Relaxed point defects in Al2MgNaSbTe3 (Cm)

Each is one defect in a periodic cell, named by the atoms that it adds and removes. Nearby atoms may have rearranged, and its site needn't be the most stable one. Unless it was free, the lattice is the bulk crystal's, which may come from another functional.

One interstitial Sb atom (Al12Mg6Na6Sb7Te18, charge +2, atomic moments summing to 0.5 μB), relaxed in r2SCAN+rVV10:
49
Lattice="6.3109 -6.5637 7.9951 6.3109 6.5637 7.9951 -8.5956 -6.5637 7.8899" pbc="T T T"
Mg -0.722 -2.188 3.572
Te -0.403 -4.346 5.412
Te -0.402 -0.03 5.409
Na 2.513 -4.412 6.011
Na 2.515 0.045 6.01
Na -2.555 -2.191 6.09
Te 3.687 -2.182 7.577
Te 3.743 2.18 7.648
Te -3.743 -4.614 7.738
Al -1.03 -4.417 7.992
Al -1.03 0.046 7.99
Al 6.241 -2.187 8.096
Sb -0.344 -6.597 9.325
Sb -0.41 -2.185 9.314
Sb 7.142 4.377 9.268
Sb 7.019 -4.404 9.401
Sb 7.018 0.032 9.4
Al 2.236 -2.185 9.698
Al 2.282 -6.567 9.761
Al 2.282 2.194 9.762
Al -5.297 -4.427 9.871
Te 2.746 -8.75 11.248
Te 2.786 -4.347 11.165
Te 2.787 -0.025 11.168
Te -4.647 -6.613 11.268
Mg -1.858 -6.52 11.731
Mg 5.5 -4.333 11.828
Mg -1.871 -2.185 11.785
Mg 5.501 -0.04 11.829
Te -1.462 -8.749 13.438
Te -1.399 -4.384 13.382
Te 6.12 -2.186 13.445
Te -1.399 0.015 13.381
Na 1.503 -4.252 13.826
Na 1.502 -0.124 13.83
Na 9.03 -2.189 13.979
Sb 0.878 -8.751 15.264
Te 2.639 -2.189 15.638
Te 10.054 0.009 15.64
Te 2.567 -6.322 15.729
Al -2.265 -4.372 15.869
Al 5.236 -2.185 15.924
Al -2.264 -0.001 15.869
Sb 5.967 -4.337 17.318
Al 1.132 -2.185 17.741
Al 1.013 -6.507 17.864
Te 1.693 -8.749 19.154
Te 1.661 -4.321 19.262
Mg 4.451 -4.413 19.724

One interstitial Sb atom (Al12Mg6Na6Sb7Te18, charge -2, atomic moments summing to 0.5 μB), loosely relaxed in r2SCAN+rVV10:
49
Lattice="6.3109 -6.5637 7.9951 6.3109 6.5637 7.9951 -8.5956 -6.5637 7.8899" pbc="T T T"
Mg -0.687 -2.165 3.755
Sb 2.454 2.187 4.44
Te -0.354 -4.368 5.418
Te -0.214 -0.089 5.5
Na 2.59 -4.383 5.911
Na 2.795 -0.191 6.053
Te 3.783 -2.29 7.703
Te 3.662 2.185 7.834
Te -3.652 -4.377 7.868
Al -1.053 -4.374 7.987
Al -1.1 -0.027 7.956
Al 6.249 2.184 8.028
Sb 7.135 -4.383 9.094
Sb -0.306 -6.546 9.334
Sb -0.305 -2.204 9.336
Sb 7.103 -0.001 9.286
Sb 7.102 4.37 9.283
Al 2.318 -6.514 9.827
Al 2.317 -2.229 9.833
Al -5.246 -4.391 9.949
Al 2.229 2.192 9.921
Te -4.593 -6.964 11.036
Te 2.836 -8.694 11.293
Te 3.028 -4.375 11.279
Te 2.826 -0.046 11.301
Mg -1.938 -6.603 11.676
Mg -1.944 -2.152 11.675
Mg 5.614 -0.003 11.746
Mg 6.002 -4.37 11.754
Te -1.251 -8.733 13.289
Te -1.657 -4.377 13.331
Te -1.253 -0.021 13.282
Te 6.063 -2.081 13.486
Na 1.296 -4.397 13.724
Na 1.635 -8.864 14.052
Na 9.057 -2.004 14.067
Na 1.622 0.099 14.067
Te 2.636 -6.454 15.421
Te 2.629 -2.318 15.412
Te 10.094 0.091 15.691
Al -2.183 -8.75 15.763
Al -2.184 -0.011 15.755
Al 5.201 -2.158 15.948
Sb 5.935 -4.371 17.309
Al 1.158 -6.401 17.54
Al 1.156 -2.367 17.531
Te 1.709 -8.366 19.047
Te 1.673 -4.381 19.112
Mg 4.424 -4.375 19.711

Te in place of one Na atom (Al12Mg6Na5Sb6Te19, charge +1), loosely relaxed in r2SCAN+rVV10:
48
Lattice="6.3109 -6.5637 7.9951 6.3109 6.5637 7.9951 -8.5956 -6.5637 7.8899" pbc="T T T"
Mg -0.65 -2.211 3.747
Te -0.218 -4.364 5.42
Te -0.188 0.004 5.428
Na 2.701 -4.422 5.843
Te 2.577 0.002 6.829
Te -3.669 -4.382 7.533
Te 3.843 -2.4 7.786
Te 3.837 2.4 7.785
Al -1.082 -4.389 7.925
Al -1.036 0.004 7.968
Sb -0.372 -6.562 9.301
Sb 7.129 -4.394 9.303
Sb -0.347 -2.205 9.297
Sb 7.17 0.002 9.344
Sb 7.129 4.39 9.304
Al -5.144 -4.427 9.642
Al 2.249 -6.562 9.758
Al 2.23 -2.222 9.868
Al 2.229 2.232 9.871
Te 2.88 -8.692 11.247
Te -4.738 -6.571 11.156
Te 2.874 -4.429 11.247
Te 2.901 0.004 11.179
Mg -1.988 -6.566 11.673
Mg 5.656 -4.344 11.741
Mg -1.862 -2.181 11.72
Mg 5.661 0.004 11.792
Te -1.395 -8.728 13.321
Te -1.407 -4.4 13.318
Te -1.373 0.001 13.34
Te 6.097 -2.193 13.413
Na 9.016 -2.145 13.829
Na 1.52 -8.744 13.905
Na 1.503 -4.399 13.902
Na 1.549 -0.001 13.865
Te 2.692 -6.565 15.521
Te 2.637 -2.194 15.521
Te 10.062 -0.004 15.634
Al -2.06 -8.739 15.845
Al -2.066 -4.388 15.844
Al -2.232 -0.003 15.832
Al 5.224 -2.171 15.917
Sb 5.963 -4.351 17.292
Al 1.215 -6.565 17.628
Al 1.167 -2.146 17.634
Te 1.722 -8.769 19.059
Te 1.72 -4.364 19.065
Mg 4.448 -4.379 19.716

Te in place of one Na atom (Al12Mg6Na5Sb6Te19, charge +3), relaxed in r2SCAN+rVV10:
48
Lattice="6.3109 -6.5637 7.9951 6.3109 6.5637 7.9951 -8.5956 -6.5637 7.8899" pbc="T T T"
Mg -0.711 -2.254 3.784
Te -0.369 -4.375 5.476
Te -0.071 0.005 5.504
Na 2.541 -4.662 5.837
Te 2.818 -0.035 5.964
Te 3.775 -2.512 7.582
Te 3.766 2.491 7.573
Te -3.704 -4.577 7.756
Al -1.096 -4.383 8.015
Al -1.037 -0.001 8.101
Sb -0.328 -6.571 9.317
Sb 7.035 -4.36 9.348
Sb 7.14 0.012 9.309
Sb -0.342 -2.214 9.362
Sb 7.045 4.382 9.365
Al -5.281 -4.188 9.723
Al 2.272 -6.591 9.79
Al 2.258 -2.233 9.764
Al 2.255 2.223 9.766
Te 2.955 -0.005 11.026
Te -4.609 -6.539 11.113
Te 2.854 -4.404 11.212
Te 2.843 -8.756 11.252
Mg -1.743 -6.547 11.774
Mg 5.602 -4.308 11.767
Mg -1.852 -2.143 11.783
Mg 5.666 0.012 11.777
Te -1.329 -8.749 13.355
Te -1.34 -4.347 13.359
Te -1.281 0.017 13.399
Te 5.889 -2.179 13.456
Na 8.795 -1.99 13.789
Na 1.675 -0.055 13.752
Na 1.584 -4.308 13.943
Na 1.58 -8.968 13.991
Te 2.748 -6.618 15.423
Te 2.584 -2.135 15.699
Te 10.11 -0.078 15.685
Al -2.163 -8.72 15.822
Al -2.164 -4.378 15.83
Al -2.186 0.002 15.849
Al 5.189 -2.186 16.005
Sb 5.965 -4.348 17.351
Al 1.209 -6.549 17.532
Al 1.041 -2.346 17.717
Te 1.712 -8.641 19.12
Te 1.709 -4.463 19.129
Mg 4.454 -4.39 19.774

Te in place of one Na atom (Al12Mg6Na5Sb6Te19, charge -1), relaxed in r2SCAN+rVV10:
48
Lattice="6.3109 -6.5637 7.9951 6.3109 6.5637 7.9951 -8.5956 -6.5637 7.8899" pbc="T T T"
Mg -0.498 -2.109 3.845
Te -0.436 -4.395 5.416
Na 2.491 -4.297 5.924
Te 1.416 -0.674 6.274
Te 3.952 1.869 7.532
Te -3.729 -4.359 7.628
Te 3.812 -2.224 7.583
Al -0.766 -0.141 7.923
Al -1.126 -4.442 7.984
Sb -0.332 -6.628 9.316
Sb 7.146 -4.291 9.255
Sb -0.407 -2.312 9.419
Sb 7.174 0.07 9.408
Sb 7.185 4.49 9.355
Al 2.394 2.119 9.585
Al 2.314 -6.621 9.677
Al 2.234 -2.238 9.669
Al -5.16 -4.365 9.77
Te 3.006 -8.835 11.017
Te 2.841 -4.391 11.109
Te 2.818 -0.067 11.128
Te -4.623 -6.501 11.272
Mg 5.628 -4.13 11.594
Mg -1.848 -6.492 11.78
Mg 5.563 -0.016 11.759
Mg -1.875 -2.235 11.85
Te 5.2 -6.332 13.17
Te -1.358 0.046 13.346
Te -1.188 -8.692 13.354
Te 6.186 -2.139 13.428
Te -1.157 -4.359 13.457
Na 1.828 -8.628 13.817
Na 1.58 0.019 13.872
Na 1.794 -4.514 13.957
Na 9.067 -2.432 14.128
Te 10.07 0.014 15.519
Te 2.664 -2.173 15.581
Al -2.233 -13.059 15.845
Al -2.131 -8.622 15.831
Te 2.755 -6.614 15.822
Al -2.132 -4.297 15.932
Al 5.264 -2.241 15.919
Sb 6.06 -4.427 17.237
Al 1.212 -2.078 17.73
Al 1.183 -6.55 17.82
Te 1.737 -4.28 19.206
Te 1.672 -8.77 19.277
Mg 4.528 -4.312 19.693

Te in place of one Na atom (Al12Mg6Na5Sb6Te19, charge -3), loosely relaxed in r2SCAN+rVV10:
48
Lattice="6.3109 -6.5637 7.9951 6.3109 6.5637 7.9951 -8.5956 -6.5637 7.8899" pbc="T T T"
Mg -0.337 -1.794 4.118
Te -0.362 -4.364 5.359
Te 1.401 -0.048 5.701
Na 2.516 -4.134 6.153
Al -0.69 -0.027 7.438
Te 3.961 1.986 7.433
Te 3.984 -1.965 7.47
Te -3.696 -4.333 7.612
Al -1.078 -4.39 7.916
Sb -0.31 -2.139 9.118
Sb -0.294 -6.584 9.269
Sb 7.163 4.418 9.443
Sb 7.173 -4.453 9.46
Al 2.347 -2.182 9.477
Sb 7.083 -0.01 9.469
Al 2.345 2.17 9.459
Al 2.352 -6.555 9.677
Al -5.099 -4.439 9.799
Te 2.929 -8.868 10.933
Te 2.925 -4.261 10.962
Te 2.731 -0.001 11.043
Te -4.389 -6.579 11.211
Mg -1.787 -2.236 11.659
Mg 5.437 -0.028 11.746
Mg -1.658 -6.587 11.838
Mg 6.011 -4.823 12.133
Te 4.121 -6.573 13.237
Te -1.32 -0.02 13.326
Te -1.089 -8.821 13.439
Te -1.092 -4.347 13.431
Te 5.981 -2.249 13.357
Na 1.873 -8.512 13.917
Na 1.873 -4.641 13.934
Na 1.632 0.011 13.86
Na 8.862 -2.317 14.19
Te 10.129 0.054 15.507
Te 2.615 -2.233 15.588
Al -2.125 -4.35 15.941
Al 5.233 -2.214 15.904
Al -2.168 -0.009 15.871
Al -2.106 -8.811 15.961
Te 2.575 -6.579 16.197
Sb 5.998 -4.466 17.106
Al 1.208 -2.143 17.776
Al 1.025 -6.573 18.106
Te 1.681 -8.902 19.415
Te 1.685 -4.239 19.401
Mg 4.527 -4.364 19.654

Te in place of one Na atom (Al12Mg6Na5Sb6Te19, charge -2, atomic moments summing to 0.6 μB), loosely relaxed in r2SCAN+rVV10:
48
Lattice="6.3109 -6.5637 7.9951 6.3109 6.5637 7.9951 -8.5956 -6.5637 7.8899" pbc="T T T"
Mg -0.398 -1.947 3.968
Te -0.347 -4.379 5.38
Te 1.237 -0.034 5.644
Na 2.533 -4.193 6.135
Te 3.913 2.004 7.437
Te 3.93 -1.988 7.46
Te -3.687 -4.348 7.638
Al -0.771 -0.019 7.694
Al -1.074 -4.403 7.932
Sb -0.284 -2.196 9.199
Sb -0.283 -6.579 9.301
Sb 7.167 -4.433 9.389
Sb 7.084 -0.012 9.427
Sb 7.156 4.402 9.381
Al 2.368 -2.177 9.522
Al 2.362 2.165 9.508
Al 2.371 -6.561 9.681
Al -5.12 -4.423 9.798
Te 2.993 -8.851 10.959
Te 2.993 -4.285 10.979
Te 2.761 -0.001 11.078
Te -4.477 -6.579 11.247
Mg -1.801 -2.239 11.7
Mg 5.476 -0.02 11.743
Mg -1.711 -6.583 11.828
Mg 5.942 -4.657 11.977
Te 4.366 -6.573 13.305
Te -1.308 -0.018 13.328
Te -1.085 -8.799 13.423
Te -1.093 -4.363 13.417
Te 5.983 -2.221 13.377
Na 1.911 -8.551 13.895
Na 1.903 -4.603 13.909
Na 1.64 -0.003 13.886
Na 8.862 -2.293 14.153
Te 10.128 0.034 15.513
Te 2.626 -2.23 15.624
Al -2.175 -0.011 15.848
Al -2.131 -8.789 15.906
Al -2.145 -4.37 15.896
Al 5.239 -2.191 15.923
Te 2.61 -6.58 16.132
Sb 6.021 -4.4 17.191
Al 1.186 -2.161 17.78
Al 1.03 -6.572 18.052
Te 1.678 -8.87 19.382
Te 1.683 -4.272 19.374
Mg 4.513 -4.357 19.698

Te in place of one Mg atom (Al12Mg5Na6Sb6Te19, charge +2), relaxed in r2SCAN+rVV10:
48
Lattice="6.3109 -6.5637 7.9951 6.3109 6.5637 7.9951 -8.5956 -6.5637 7.8899" pbc="T T T"
Mg -0.715 -2.2 3.843
Te -0.213 -0.003 5.434
Te -0.195 -4.383 5.467
Na 2.714 -4.385 5.967
Na 2.697 -0.007 5.99
Te -3.685 -4.4 7.555
Te 3.777 -2.201 7.636
Te 3.778 2.189 7.637
Al -8.557 -6.559 7.896
Al -1.116 -4.27 7.92
Al -1.056 -0.001 7.934
Al 6.329 -2.158 8.115
Al 6.33 2.17 8.114
Sb -0.27 -6.565 9.132
Sb -0.32 -2.166 9.317
Sb 7.104 -4.392 9.378
Sb 7.12 0.005 9.433
Sb 7.106 4.403 9.379
Al -5.18 -4.269 9.627
Al 2.297 -2.181 9.745
Al 2.296 2.177 9.745
Al 2.366 -6.563 9.813
Te -4.717 -6.558 11.059
Te 2.848 -8.769 11.208
Te 2.848 -4.36 11.212
Te 2.851 -0.001 11.188
Te -1.813 -6.558 11.705
Mg -1.872 -2.09 11.677
Mg 5.597 -4.366 11.839
Mg 5.575 0.001 11.848
Te -1.363 0.009 13.41
Te -1.308 -8.975 13.507
Te -1.306 -4.14 13.511
Te 6.117 -2.181 13.459
Na 1.547 0.005 13.849
Na 1.643 -8.72 13.913
Na 1.642 -4.398 13.918
Na 9.024 -2.195 13.964
Te 2.628 -2.155 15.55
Te 2.653 -6.562 15.611
Te 10.066 -0.005 15.645
Al 5.197 -2.294 15.912
Sb 5.99 -4.398 17.308
Al 1.134 -2.286 17.621
Al 1.153 -6.56 17.697
Te 1.693 -8.742 19.153
Te 1.694 -4.377 19.151
Mg 4.44 -4.463 19.667

Te in place of one Mg atom (Al12Mg5Na6Sb6Te19, charge +1, atomic moments summing to 0.6 μB), relaxed in r2SCAN+rVV10:
48
Lattice="6.3109 -6.5637 7.9951 6.3109 6.5637 7.9951 -8.5956 -6.5637 7.8899" pbc="T T T"
Mg -0.699 -2.152 3.839
Te -0.208 -4.361 5.432
Te -0.178 -0.013 5.519
Na 2.782 0.021 5.944
Na 2.705 -4.348 5.982
Te -3.684 -4.368 7.54
Te 3.79 -2.172 7.664
Te 3.754 2.194 7.683
Al -8.525 -6.545 7.876
Al -1.106 -4.256 7.895
Al -1.061 0.006 8.022
Al 6.335 2.199 8.101
Al 6.359 -2.134 8.153
Sb -0.218 -6.576 8.953
Sb 7.086 -4.386 9.397
Sb -0.342 -2.19 9.375
Sb 7.096 4.424 9.379
Sb 7.114 0.047 9.477
Al -5.199 -4.223 9.61
Al 2.36 -6.555 9.763
Al 2.286 -2.179 9.759
Al 2.269 2.19 9.773
Te -4.712 -6.501 10.995
Te 2.858 -8.733 11.196
Te 2.829 -4.381 11.215
Te 2.822 0.002 11.222
Te -1.826 -6.938 11.345
Mg 5.587 -4.444 11.834
Mg -1.861 -2.279 11.797
Mg 5.559 -0.004 11.851
Te 6.123 -2.233 13.386
Te -1.42 -0.046 13.366
Te -1.41 -4.41 13.511
Te -1.175 -8.947 13.642
Na 1.739 -8.635 13.928
Na 1.518 -4.389 13.91
Na 1.478 0.024 13.882
Na 9.028 -2.203 13.967
Te 2.631 -2.156 15.522
Te 10.094 0.008 15.622
Te 2.658 -6.48 15.659
Al 5.219 -2.305 15.844
Sb 5.96 -4.361 17.364
Al 1.125 -2.222 17.607
Al 1.15 -6.508 17.747
Te 1.712 -8.721 19.151
Te 1.715 -4.296 19.17
Mg 4.457 -4.36 19.79

Te in place of one Al atom (Al11Mg6Na6Sb6Te19, charge +1), relaxed in r2SCAN+rVV10:
48
Lattice="6.3109 -6.5637 7.9951 6.3109 6.5637 7.9951 -8.5956 -6.5637 7.8899" pbc="T T T"
Al 0.15 -0.003 0.243
Mg -0.699 -2.368 3.769
Te -0.671 -0.002 5.225
Te 0.023 -4.416 5.492
Na 2.276 -0.01 5.834
Na 2.959 -4.487 6.008
Te 3.811 -2.071 7.443
Te 3.808 2.059 7.442
Te -3.576 -4.528 7.602
Al -0.973 -4.312 7.918
Te 3.794 -6.573 8.003
Sb -0.355 -2.081 9.222
Sb -0.442 -6.561 9.371
Sb 7.182 -4.304 9.38
Sb 7.054 -0.004 9.381
Sb 7.182 4.296 9.379
Al 2.289 -1.936 9.52
Al 2.285 1.937 9.519
Al -5.095 -4.385 9.697
Te 2.304 -6.565 10.376
Te -4.647 -6.564 11.206
Te 2.872 -3.747 11.223
Te 2.821 0.001 11.246
Te 2.871 3.743 11.224
Mg -1.814 -2.2 11.705
Mg 5.612 -4.199 11.766
Mg -1.911 -6.567 11.89
Mg 5.6 -0.002 11.854
Te -1.221 -8.793 13.369
Te -1.223 -4.342 13.37
Te 6.333 -2.15 13.489
Te -1.935 0 13.477
Na 1.695 -8.895 13.926
Na 1.692 -4.236 13.925
Na 1.164 -0.004 13.89
Na 9.269 -2.092 13.998
Te 2.448 -6.564 15.53
Te 2.729 -2.044 15.596
Al -2.199 -8.728 15.836
Al 5.041 -6.562 15.813
Al -2.201 -4.408 15.837
Al 5.332 -2.245 15.913
Sb 5.951 -4.478 17.216
Al 1.077 -6.565 17.698
Al 1.214 -2.181 17.693
Te 1.753 -8.758 19.097
Te 1.748 -4.373 19.098
Mg 4.491 -4.366 19.698

Sb in place of one Na atom (Al12Mg6Na5Sb7Te18, charge -2), relaxed in r2SCAN+rVV10:
48
Lattice="6.3109 -6.5637 7.9951 6.3109 6.5637 7.9951 -8.5956 -6.5637 7.8899" pbc="T T T"
Mg -0.167 -1.983 4.099
Te -0.584 -4.417 5.401
Na 2.349 -4.252 5.953
Sb 1.367 -0.482 6.135
Te 3.799 -2.143 7.445
Te 3.958 1.883 7.526
Te -3.766 -4.386 7.664
Al -8.54 -6.529 7.865
Al -0.692 -0.137 7.871
Al -1.153 -4.466 7.997
Sb -0.313 -6.644 9.316
Sb 7.133 -4.324 9.286
Sb -0.445 -2.317 9.392
Sb 7.152 0.02 9.436
Sb 7.179 4.474 9.413
Al 2.199 -2.186 9.511
Al 2.386 2.177 9.582
Al 2.345 -6.614 9.66
Al -5.173 -4.399 9.819
Te 3.12 -8.804 10.98
Te 2.819 -4.306 10.981
Te 2.771 -0.065 11.064
Te -4.544 -6.546 11.272
Mg 5.586 -4.166 11.609
Mg 5.5 -0.039 11.74
Mg -1.774 -6.52 11.811
Mg -1.848 -2.302 11.869
Te 4.945 -6.275 13.176
Te -1.111 -8.733 13.385
Te 6.137 -2.139 13.424
Te -1.336 0.002 13.357
Te -1.082 -4.391 13.516
Na 1.963 -8.617 13.802
Na 1.941 -4.603 13.89
Na 1.621 -0.011 13.851
Na 9 -2.431 14.172
Te 10.077 0.043 15.478
Te 2.645 -2.22 15.584
Al -2.16 -8.665 15.833
Te 2.735 -6.629 15.92
Al 5.245 -2.254 15.932
Al -2.127 -4.318 15.98
Sb 6.043 -4.422 17.257
Al 1.212 -2.116 17.745
Al 1.155 -6.588 17.889
Te 1.672 -8.821 19.344
Te 1.706 -4.301 19.272
Mg 4.519 -4.33 19.717

Sb in place of one Na atom (Al12Mg6Na5Sb7Te18, charge +1, atomic moments summing to 0.4 μB), relaxed in r2SCAN+rVV10:
48
Lattice="6.3109 -6.5637 7.9951 6.3109 6.5637 7.9951 -8.5956 -6.5637 7.8899" pbc="T T T"
Mg -0.732 -2.25 3.732
Te -0.316 -0.01 5.336
Te -0.28 -4.382 5.429
Na 2.641 -4.485 5.873
Sb 2.54 -0.015 6.651
Te -3.7 -4.443 7.649
Te 3.863 -2.401 7.677
Te 3.867 2.367 7.676
Al -1.102 -4.407 7.949
Al -1.077 -0.013 7.898
Sb -0.365 -6.577 9.317
Sb 7.119 -4.394 9.34
Sb -0.347 -2.195 9.255
Sb 7.161 -0.012 9.343
Sb 7.121 4.372 9.341
Al 2.253 -6.578 9.756
Al -5.179 -4.406 9.758
Al 2.245 -2.227 9.761
Al 2.247 2.197 9.76
Te 2.895 -0.015 11.104
Te 2.821 -8.76 11.205
Te 2.821 -4.398 11.206
Te -4.713 -6.576 11.304
Mg -1.914 -6.577 11.729
Mg 5.578 -4.332 11.727
Mg -1.822 -2.178 11.721
Mg 5.64 -0.008 11.78
Te -1.337 -8.765 13.329
Te -1.337 -4.391 13.329
Te 6.027 -2.198 13.423
Te -1.328 -0.013 13.372
Na 1.615 -0.008 13.836
Na 1.571 -8.832 13.929
Na 1.57 -4.333 13.93
Na 8.947 -2.114 13.871
Te 2.642 -6.58 15.516
Te 2.609 -2.148 15.641
Te 10.086 -0.016 15.654
Al -2.063 -8.76 15.845
Al -2.06 -4.391 15.846
Al 5.207 -2.183 15.944
Al -2.207 -0.012 15.863
Sb 5.966 -4.394 17.249
Al 1.198 -6.576 17.648
Al 1.134 -2.182 17.754
Te 1.734 -8.748 19.126
Te 1.737 -4.405 19.125
Mg 4.491 -4.411 19.715

Sb in place of one Na atom (Al12Mg6Na5Sb7Te18, charge -1, atomic moments summing to 0.4 μB), loosely relaxed in r2SCAN+rVV10:
48
Lattice="6.3109 -6.5637 7.9951 6.3109 6.5637 7.9951 -8.5956 -6.5637 7.8899" pbc="T T T"
Mg -0.295 -2.027 3.936
Te -0.501 -4.382 5.403
Na 2.431 -4.355 5.951
Sb 1.435 -0.676 6.253
Te 3.852 -2.258 7.525
Te 3.895 1.851 7.489
Te -3.748 -4.41 7.666
Al -8.532 -6.524 7.846
Al -0.798 0.013 7.925
Al -1.139 -4.417 7.977
Sb -0.326 -6.578 9.331
Sb 7.134 -4.332 9.295
Sb -0.376 -2.244 9.313
Sb 7.163 4.447 9.339
Sb 7.148 0.046 9.405
Al 2.263 -2.204 9.594
Al 2.386 2.156 9.587
Al 2.332 -6.612 9.685
Al -5.175 -4.396 9.811
Te 3.101 -8.819 10.989
Te 2.82 -4.339 11.069
Te 2.806 -0.053 11.092
Te -4.643 -6.552 11.302
Mg 5.593 -4.155 11.631
Mg 5.54 -0.011 11.745
Mg -1.848 -6.519 11.799
Mg -1.836 -2.239 11.797
Te 5.07 -6.334 13.227
Te -1.33 0.023 13.344
Te -1.12 -8.703 13.379
Te -1.133 -4.368 13.436
Te 6.148 -2.124 13.435
Na 1.932 -8.669 13.801
Na 1.855 -4.592 13.946
Na 1.62 -0.035 13.865
Na 9.028 -2.4 14.14
Te 10.081 0.012 15.519
Te 2.648 -2.225 15.604
Al -2.104 -8.67 15.839
Te 2.727 -6.655 15.893
Al -2.161 -4.337 15.891
Al 5.244 -2.178 15.94
Sb 6.046 -4.332 17.292
Al 1.182 -2.127 17.739
Al 1.148 -6.573 17.875
Te 1.71 -4.304 19.25
Te 1.684 -8.803 19.31
Mg 4.507 -4.307 19.742

Sb in place of one Na atom (Al12Mg6Na5Sb7Te18, charge -3, atomic moments summing to 0.3 μB), relaxed in r2SCAN+rVV10:
48
Lattice="6.3109 -6.5637 7.9951 6.3109 6.5637 7.9951 -8.5956 -6.5637 7.8899" pbc="T T T"
Mg -0.117 -1.96 4.107
Te -0.568 -4.415 5.398
Na 2.38 -4.263 5.952
Sb 1.343 -0.455 6.147
Te 3.762 -2.076 7.393
Te 3.97 1.904 7.517
Te -3.784 -4.406 7.68
Al -0.776 -0.122 7.839
Al -8.52 -6.532 7.88
Al -1.174 -4.457 7.994
Sb -0.31 -6.634 9.305
Sb 7.149 -4.323 9.298
Sb -0.485 -2.296 9.38
Sb 7.191 0.004 9.442
Sb 7.227 4.465 9.414
Al 2.166 -2.151 9.46
Al 2.372 2.174 9.559
Al 2.348 -6.606 9.675
Al -5.158 -4.441 9.885
Te 2.809 -4.262 10.944
Te 3.096 -8.823 10.962
Te 2.763 -0.054 11.045
Te -4.509 -6.599 11.288
Mg 5.577 -4.216 11.613
Mg 5.507 -0.038 11.715
Mg -1.754 -6.555 11.819
Mg -1.896 -2.311 11.865
Te 4.82 -6.323 13.143
Te -1.027 -8.744 13.405
Te 6.126 -2.156 13.405
Te -1.347 -0.001 13.352
Te -1.082 -4.395 13.509
Na 2.036 -8.618 13.824
Na 1.615 -0.007 13.839
Na 1.939 -4.62 13.87
Na 8.994 -2.42 14.165
Te 10.089 0.039 15.495
Te 2.646 -2.224 15.553
Al -2.155 -8.67 15.834
Al 5.238 -2.247 15.922
Te 2.684 -6.608 15.956
Al -2.106 -4.333 15.996
Sb 6.024 -4.42 17.243
Al 1.275 -2.114 17.769
Al 1.186 -6.576 18.016
Te 1.642 -8.854 19.345
Te 1.731 -4.248 19.28
Mg 4.525 -4.303 19.721

Sb in place of one Mg atom (Al12Mg5Na6Sb7Te18, charge +3), relaxed in r2SCAN+rVV10:
48
Lattice="6.3109 -6.5637 7.9951 6.3109 6.5637 7.9951 -8.5956 -6.5637 7.8899" pbc="T T T"
Mg -0.705 -2.214 3.819
Te -0.215 -0.005 5.405
Te -0.225 -4.392 5.474
Na 2.687 -4.371 5.972
Na 2.661 0.005 6.064
Te -3.692 -4.428 7.589
Te 3.79 -2.204 7.636
Te 3.793 2.22 7.631
Al -1.126 -4.245 7.922
Al -1.054 0.003 7.923
Al 6.325 -2.112 8.117
Al 6.329 2.117 8.114
Sb -0.234 -6.563 9.135
Sb 7.117 -4.38 9.326
Sb -0.311 -2.157 9.311
Sb 7.122 4.381 9.324
Sb 7.145 0.002 9.459
Al -5.166 -4.27 9.664
Al 2.302 -2.185 9.748
Al 2.304 2.184 9.744
Al 2.406 -6.569 9.859
Te 2.85 -8.78 11.233
Te -4.647 -6.558 11.174
Te 2.853 -4.356 11.227
Te 2.844 0 11.174
Sb -1.818 -6.568 11.67
Mg -1.864 -2.119 11.663
Mg 5.605 -4.357 11.818
Mg 5.558 0 11.845
Te -1.351 -8.749 13.39
Te -1.35 -4.382 13.385
Te -1.397 0.004 13.382
Te 6.083 -2.173 13.467
Na 1.538 0.003 13.837
Na 1.642 -8.727 13.942
Na 1.643 -4.393 13.931
Na 8.992 -2.184 13.955
Te 2.658 -6.559 15.616
Te 2.622 -2.132 15.58
Te 10.045 -0.004 15.658
Al 5.186 -2.315 15.916
Al -2.247 0.002 15.872
Sb 6 -4.402 17.303
Al 1.179 -6.558 17.714
Al 1.151 -2.284 17.659
Te 1.702 -8.745 19.174
Te 1.702 -4.372 19.178
Mg 4.448 -4.442 19.655

Sb in place of one Mg atom (Al12Mg5Na6Sb7Te18, charge +2, atomic moments summing to 0.6 μB), relaxed in r2SCAN+rVV10:
48
Lattice="6.3109 -6.5637 7.9951 6.3109 6.5637 7.9951 -8.5956 -6.5637 7.8899" pbc="T T T"
Mg -0.707 -2.197 3.815
Te -0.217 -4.382 5.449
Te -0.224 -0.003 5.424
Na 2.69 -4.385 5.971
Na 2.662 0.001 6.045
Te -3.686 -4.416 7.583
Te 3.783 -2.204 7.635
Te 3.784 2.207 7.634
Al -1.108 -4.278 7.914
Al -1.062 0.001 7.933
Al 6.333 -2.148 8.112
Al 6.333 2.153 8.11
Sb -0.224 -6.565 9.107
Sb -0.316 -2.169 9.307
Sb 7.12 4.391 9.35
Sb 7.119 -4.388 9.351
Sb 7.134 0.003 9.435
Al -5.169 -4.292 9.665
Al 2.3 -2.183 9.747
Al 2.301 2.183 9.745
Al 2.388 -6.564 9.82
Te 2.848 -8.772 11.22
Te -4.703 -6.561 11.153
Te 2.847 -4.358 11.222
Te 2.844 0 11.186
Sb -1.827 -6.559 11.698
Mg -1.861 -2.125 11.677
Mg 5.603 -4.371 11.811
Mg 5.569 -0.001 11.835
Te -1.339 -8.811 13.44
Te -1.34 -4.308 13.439
Te 6.094 -2.185 13.443
Te -1.382 0.004 13.384
Na 1.637 -8.734 13.931
Na 1.636 -4.39 13.93
Na 1.538 0.002 13.854
Na 8.999 -2.176 13.972
Te 2.648 -6.562 15.614
Te 2.629 -2.144 15.575
Te 10.075 0.001 15.648
Al 5.205 -2.288 15.908
Al -2.233 0.002 15.879
Sb 5.995 -4.395 17.303
Al 1.166 -6.559 17.711
Al 1.144 -2.264 17.657
Te 1.7 -8.746 19.171
Te 1.703 -4.372 19.169
Mg 4.452 -4.43 19.674
